Relaxed surfaces of SmZn3P3 (P63/mmc)

Miller indices refer to the conventional cell with roughly a = 4.0 Å, c = 19.9 Å. A slab's termination, or an adsorbate's site, needn't be the most stable one. Unless it was free, the lattice is the bulk crystal's, which may come from another functional.

A (10-10) slab (18 P, 6 Sm and 18 Zn atoms), relaxed in r2SCAN:
42
Lattice="4.0004 0 0 0 19.9169 0 0 0 27.0081" pbc="T T F"
P 2.012 14.989 7.372
Zn 2.012 12.901 8.384
Zn 2.012 17.046 8.366
Zn 0.012 14.909 8.673
P 0.012 11.718 8.881
P 0.012 18.277 8.873
Sm 2.012 10.072 10.094
Sm 2.012 19.844 10.064
P 0.012 1.782 11.13
P 0.012 8.321 11.101
P 0.012 14.973 11.072
Zn 0.012 17.333 11.149
Zn 0.012 12.532 11.194
Zn 0.012 4.19 11.667
Zn 2.012 7.464 12.142
P 2.012 5.035 12.324
Zn 2.012 14.776 12.26
P 2.012 18.217 12.303
Zn 2.012 2.481 12.378
P 2.012 11.746 12.371
Sm 0.012 0 13.479
Sm 0.012 9.958 13.479
P 2.012 8.17 14.586
P 2.012 14.881 14.633
Zn 2.012 17.435 14.58
P 2.012 1.699 14.655
Zn 2.012 5.14 14.698
Zn 2.012 12.452 14.816
Zn 0.012 15.726 15.291
Zn 0.012 2.583 15.808
Zn 0.012 7.384 15.764
P 0.012 18.134 15.827
P 0.012 4.943 15.885
P 0.012 11.594 15.856
Sm 2.012 0.072 16.894
Sm 2.012 9.844 16.864
P 0.012 1.639 18.085
P 0.012 8.198 18.076
Zn 0.012 5.007 18.284
Zn 2.012 2.87 18.592
Zn 2.012 7.015 18.574
P 2.012 4.927 19.585

A (0001) slab (6 P, 2 Sm and 6 Zn atoms), relaxed in r2SCAN with the first 7 atoms held:
14
Lattice="4.0004 0 0 -2.0002 3.4644 0 0 0 32.9798" pbc="T T F"
Sm 0 0 12.709
P 2 1.155 14.442
Zn 0 2.31 15.291
Zn 2 1.155 17.688
P 0 2.31 17.688
Zn 0 2.31 20.085
P 2 1.155 20.935
Zn 0 2.31 7.626
P 2 1.155 7.758
Zn 2 1.155 10.099
P 0 2.31 11.028
Sm 0 0 22.617
P 0 2.31 24.602
Zn 2 1.155 24.899

A (10-12) slab (24 P, 8 Sm and 24 Zn atoms), relaxed in r2SCAN:
56
Lattice="4.0004 0 0 0 21.0877 0 0 0 28.5005" pbc="T T F"
P 2 1.253 7.77
P 0 15.007 8.407
Zn 0 12.691 8.702
P 2 11.425 8.823
Zn 0 1.557 8.982
Zn 2 3.323 9.037
Sm 0 9.45 9.437
Sm 2 20.265 9.523
Zn 2 14.471 9.605
P 2 7.513 9.845
P 0 4.032 9.916
Zn 0 16.555 10.075
Zn 0 6.314 10.515
P 2 17.609 10.901
P 0 0.13 11.11
Zn 2 11.441 11.274
P 2 13.8 11.894
Zn 0 3.333 12.142
P 0 10.307 12.121
Zn 2 0.61 12.52
Sm 2 8.223 12.597
Sm 0 18.771 12.634
Zn 2 15.936 12.875
Zn 0 13.183 12.962
P 0 6.246 13.111
P 2 2.81 13.268
Zn 2 5.137 13.927
P 0 16.422 14.212
P 2 20.062 14.288
Zn 0 10.259 14.573
P 0 12.586 15.233
P 2 9.15 15.389
Zn 2 2.213 15.539
Zn 0 20.548 15.626
Sm 0 7.173 15.903
Sm 2 17.713 15.867
Zn 0 14.787 15.981
P 2 5.089 16.379
Zn 2 12.063 16.359
P 0 1.596 16.606
Zn 0 3.955 17.227
P 2 15.266 17.39
P 0 18.875 17.599
Zn 2 9.083 17.985
Zn 2 19.929 18.425
P 2 11.364 18.584
P 0 7.883 18.655
Zn 0 0.925 18.896
Sm 0 16.219 18.978
Sm 2 5.946 19.064
Zn 0 12.073 19.463
Zn 2 13.839 19.518
P 0 3.971 19.678
Zn 2 2.705 19.799
P 2 0.39 20.093
P 0 14.143 20.731

A (0001) slab (12 P, 4 Sm and 12 Zn atoms), relaxed in r2SCAN:
28
Lattice="4.0004 0 0 0 6.9289 0 0 0 35.3769" pbc="T T F"
Zn 2 5.443 7.502
P 0 4.578 7.648
Zn 0 4.684 9.944
Zn 2 1.12 10.46
P 0 2.3 10.913
P 2 5.766 11.003
Sm 2 3.478 12.697
Sm 0 6.883 12.767
P 2 1.15 14.466
P 0 4.58 14.451
Zn 0 2.278 15.314
Zn 2 5.742 15.3
Zn 2 1.412 17.652
P 0 2.576 17.706
Zn 0 4.876 17.725
P 2 6.041 17.671
Zn 0 2.278 20.077
Zn 2 5.743 20.063
P 2 1.116 20.926
P 0 4.615 20.911
Sm 2 3.418 22.61
Sm 0 0.013 22.68
P 0 2.301 24.374
P 2 5.765 24.464
Zn 0 4.584 24.917
Zn 2 1.22 25.433
P 2 1.114 27.729
Zn 0 1.979 27.875

A (10-13) slab (48 P, 16 Sm and 48 Zn atoms), relaxed in r2SCAN with the first 42 atoms held:
112
Lattice="8.0008 0 0 2.0002 22.4656 0 0 0 27.7456" pbc="T T F"
P 4 18.258 12.047
P 8.001 18.258 12.047
P 4 3.346 12.081
P 8.001 3.346 12.081
P 2 10.899 12.115
P 6.001 10.899 12.115
Sm 4 8.829 12.337
Sm 8.001 8.829 12.337
P 2 6.758 12.559
P 6.001 6.758 12.559
P 4 14.312 12.593
P 8.001 14.312 12.593
P 2 21.865 12.627
P 6.001 21.865 12.627
Zn 4 5.471 13.19
Zn 8.001 5.471 13.19
Zn 2 13.777 13.617
Zn 6.001 13.777 13.617
Zn 4 16.437 13.702
Zn 8.001 16.437 13.702
Sm 2 19.26 13.873
Sm 6.001 19.26 13.873
Zn 4 22.084 14.044
Zn 8.001 22.084 14.044
Zn 4 2.277 14.129
Zn 8.001 2.277 14.129
Zn 2 10.584 14.555
Zn 6.001 10.584 14.555
P 2 16.656 15.119
P 6.001 16.656 15.119
P 2 1.743 15.153
P 6.001 1.743 15.153
P 4 9.296 15.186
P 8.001 9.296 15.186
Sm 2 7.226 15.408
Sm 6.001 7.226 15.408
P 4 5.156 15.631
P 8.001 5.156 15.631
P 2 12.709 15.664
P 6.001 12.709 15.664
P 4 20.262 15.698
P 8.001 20.262 15.698
Sm 2.001 22.422 8.017
Zn 1.208 2.827 8.311
Zn 6.793 2.827 8.311
Zn 4 5.978 8.728
Zn 8 6.119 8.741
P 1.973 4.981 8.886
P 6.027 4.98 8.884
P 4 12.462 9.016
P 8.002 12.457 9.015
P 6 19.922 9.013
P 2 19.95 8.968
Zn 1.999 13.785 9.146
Zn 6.002 13.772 9.12
P 4 8.335 9.401
P 8 8.406 9.431
Sm 2.005 10.525 9.366
Sm 5.996 10.523 9.366
P 2.005 16.029 9.393
P 6.005 16.003 9.441
P 2.027 1.011 9.552
P 5.974 1.009 9.551
Zn 1.999 7.166 10.222
Zn 6.001 7.166 10.222
Zn 2 18.13 10.529
Zn 6.001 18.143 10.511
Zn 3.992 15.699 10.652
Zn 8.019 15.7 10.652
Sm 4.038 20.816 10.738
Sm 7.962 20.816 10.738
Zn 4.001 1.123 10.92
Zn 8.001 1.154 10.977
Zn 2.008 3.696 10.955
Zn 5.993 3.698 10.955
Zn 4.002 12.223 11.456
Zn 8 12.224 11.454
Zn 1.999 3.831 16.289
Zn 6.001 3.831 16.292
Zn 3.993 12.359 16.791
Zn 8.008 12.357 16.79
Zn 1.999 14.932 16.826
Zn 6.001 14.9 16.769
Sm 3.963 17.704 17.007
Sm 8.04 17.704 17.007
Zn 2.008 0.355 17.094
Zn 5.982 0.355 17.094
Zn 2 20.377 17.234
Zn 6.001 20.39 17.217
Zn 4.001 8.888 17.524
Zn 8 8.889 17.523
P 3.973 15.044 18.193
P 8.027 15.045 18.195
P 7.996 0.052 18.304
P 6.001 7.648 18.315
P 2.001 7.719 18.344
P 3.996 0.026 18.353
Sm 3.995 5.53 18.379
Sm 8.005 5.532 18.38
Zn 4.002 2.269 18.6
Zn 7.999 2.282 18.626
P 2.001 3.592 18.73
P 5.999 3.598 18.73
P 2.001 18.598 18.732
P 6.001 18.57 18.777
P 4.027 11.074 18.86
P 7.974 11.075 18.862
Zn 6.001 9.936 19.005
Zn 2 10.077 19.018
Zn 4.793 13.227 19.435
Zn 7.208 13.228 19.434
Sm 6 16.098 19.728

A (10-13) slab (48 P, 16 Sm and 48 Zn atoms), relaxed in r2SCAN with the first 42 atoms held:
112
Lattice="8.0008 0 0 2.0002 22.4656 0 0 0 27.7456" pbc="T T F"
P 4 18.258 12.047
P 8.001 18.258 12.047
P 4 3.346 12.081
P 8.001 3.346 12.081
P 2 10.899 12.115
P 6.001 10.899 12.115
Sm 4 8.829 12.337
Sm 8.001 8.829 12.337
P 2 6.758 12.559
P 6.001 6.758 12.559
P 4 14.312 12.593
P 8.001 14.312 12.593
P 2 21.865 12.627
P 6.001 21.865 12.627
Zn 4 5.471 13.19
Zn 8.001 5.471 13.19
Zn 2 13.777 13.617
Zn 6.001 13.777 13.617
Zn 4 16.437 13.702
Zn 8.001 16.437 13.702
Sm 2 19.26 13.873
Sm 6.001 19.26 13.873
Zn 4 22.084 14.044
Zn 8.001 22.084 14.044
Zn 4 2.277 14.129
Zn 8.001 2.277 14.129
Zn 2 10.584 14.555
Zn 6.001 10.584 14.555
P 2 16.656 15.119
P 6.001 16.656 15.119
P 2 1.743 15.153
P 6.001 1.743 15.153
P 4 9.296 15.186
P 8.001 9.296 15.186
Sm 2 7.226 15.408
Sm 6.001 7.226 15.408
P 4 5.156 15.631
P 8.001 5.156 15.631
P 2 12.709 15.664
P 6.001 12.709 15.664
P 4 20.262 15.698
P 8.001 20.262 15.698
Sm 2 22.42 8.014
Zn 1.209 2.825 8.305
Zn 6.793 2.825 8.306
Zn 4 5.976 8.728
Zn 8.001 6.116 8.741
P 1.973 4.978 8.888
P 6.027 4.977 8.887
P 3.998 12.458 9.009
P 8.003 12.454 9.009
P 6 19.907 9.004
P 2 19.96 8.964
Zn 1.999 13.785 9.137
Zn 6.002 13.762 9.102
P 4 8.334 9.401
P 8.001 8.405 9.43
Sm 2.005 10.522 9.365
Sm 5.996 10.52 9.364
P 1.999 16.023 9.42
P 2.029 1.013 9.55
P 5.972 1.013 9.55
P 6 15.972 9.551
Zn 1.999 7.163 10.222
Zn 6.001 7.162 10.223
Zn 2 18.146 10.523
Zn 6.001 18.154 10.521
Zn 3.961 15.727 10.673
Zn 8.039 15.727 10.673
Sm 4.04 20.815 10.731
Sm 7.961 20.815 10.731
Zn 4.001 1.119 10.923
Zn 2.007 3.675 10.947
Zn 5.993 3.677 10.947
Zn 8.001 1.149 10.977
Zn 7.999 12.225 11.45
Zn 4.002 12.225 11.452
Zn 1.998 3.83 16.294
Zn 6.002 3.829 16.296
Zn 3.993 12.379 16.798
Zn 8.008 12.378 16.798
Zn 2 14.936 16.822
Zn 6 14.905 16.769
Sm 3.961 17.705 17.014
Sm 8.04 17.705 17.015
Zn 2.04 0.328 17.073
Zn 5.962 0.327 17.073
Zn 2 20.366 17.225
Zn 6.001 20.374 17.223
Zn 4.001 8.891 17.523
Zn 8 8.892 17.523
P 8.001 0.083 18.194
P 3.972 15.042 18.195
P 8.029 15.042 18.196
P 4.001 0.031 18.325
P 6 7.65 18.315
P 2 7.72 18.345
Sm 3.996 5.533 18.381
Sm 8.005 5.535 18.381
Zn 4.002 2.27 18.609
Zn 7.999 2.293 18.644
P 2.002 3.596 18.737
P 5.998 3.6 18.737
P 2 18.613 18.741
P 6.001 18.56 18.781
P 4.027 11.077 18.858
P 7.974 11.077 18.859
Zn 6.001 9.939 19.005
Zn 2 10.079 19.018
Zn 4.792 13.229 19.44
Zn 7.208 13.229 19.439
Sm 6 16.1 19.731

A (10-10) slab with CO added as an adsorbate (1 C, 1 O, 36 P, 12 Sm and 36 Zn atoms), relaxed in r2SCAN with the first 68 atoms held:
86
Lattice="8.0008 0 0 0 19.9169 0 0 0 27.0081" pbc="T T F"
P 2.012 14.989 6.122
P 6.013 14.989 6.122
Zn 2.012 12.901 7.134
Zn 6.013 12.901 7.134
Zn 2.012 17.046 7.116
Zn 6.013 17.046 7.116
Zn 0.012 14.909 7.423
Zn 4.012 14.909 7.423
P 0.012 11.718 7.631
P 4.012 11.718 7.631
P 0.012 18.277 7.623
P 4.012 18.277 7.623
Sm 2.012 10.072 8.844
Sm 6.013 10.072 8.844
Sm 2.012 19.844 8.814
Sm 6.013 19.844 8.814
P 0.012 14.973 9.822
P 4.012 14.973 9.822
P 0.012 1.782 9.88
P 4.012 1.782 9.88
P 0.012 8.321 9.851
P 4.012 8.321 9.851
Zn 0.012 12.532 9.944
Zn 4.012 12.532 9.944
Zn 0.012 17.333 9.899
Zn 4.012 17.333 9.899
Zn 0.012 4.19 10.417
Zn 4.012 4.19 10.417
Zn 2.012 7.464 10.892
Zn 6.013 7.464 10.892
Zn 2.012 14.776 11.01
Zn 6.013 14.776 11.01
Zn 2.012 2.481 11.128
Zn 6.013 2.481 11.128
P 2.012 5.035 11.074
P 6.013 5.035 11.074
P 2.012 11.746 11.121
P 6.013 11.746 11.121
P 2.012 18.217 11.053
P 6.013 18.217 11.053
Sm 0.012 0 12.229
Sm 4.012 0 12.229
Sm 0.012 9.958 12.229
Sm 4.012 9.958 12.229
P 2.012 8.17 13.336
P 6.013 8.17 13.336
Zn 2.012 17.435 13.33
Zn 6.013 17.435 13.33
P 2.012 1.699 13.405
P 6.013 1.699 13.405
Zn 2.012 5.14 13.448
Zn 6.013 5.14 13.448
P 2.012 14.881 13.383
P 6.013 14.881 13.383
Zn 2.012 12.452 13.566
Zn 6.013 12.452 13.566
Zn 0.012 15.726 14.041
Zn 4.012 15.726 14.041
Zn 0.012 7.384 14.514
Zn 4.012 7.384 14.514
Zn 0.012 2.583 14.558
Zn 4.012 2.583 14.558
P 0.012 4.943 14.635
P 4.012 4.943 14.635
P 0.012 11.594 14.606
P 4.012 11.594 14.606
P 0.012 18.134 14.577
P 4.012 18.134 14.577
Sm 6.013 0.082 15.645
Sm 2.012 9.845 15.612
Sm 6.013 9.845 15.612
Sm 2.012 0.063 15.698
P 0.007 1.646 16.843
P 4.017 1.646 16.844
P 0.012 8.204 16.823
P 4.012 8.204 16.823
Zn 0.011 5.013 17.035
Zn 4.013 5.013 17.035
Zn 2.012 2.877 17.345
Zn 2.012 7.02 17.323
Zn 6.013 7.021 17.324
C 2.008 17.798 17.273
Zn 6.012 2.877 17.35
O 2.009 16.814 17.822
P 2.012 4.934 18.335
P 6.012 4.936 18.338
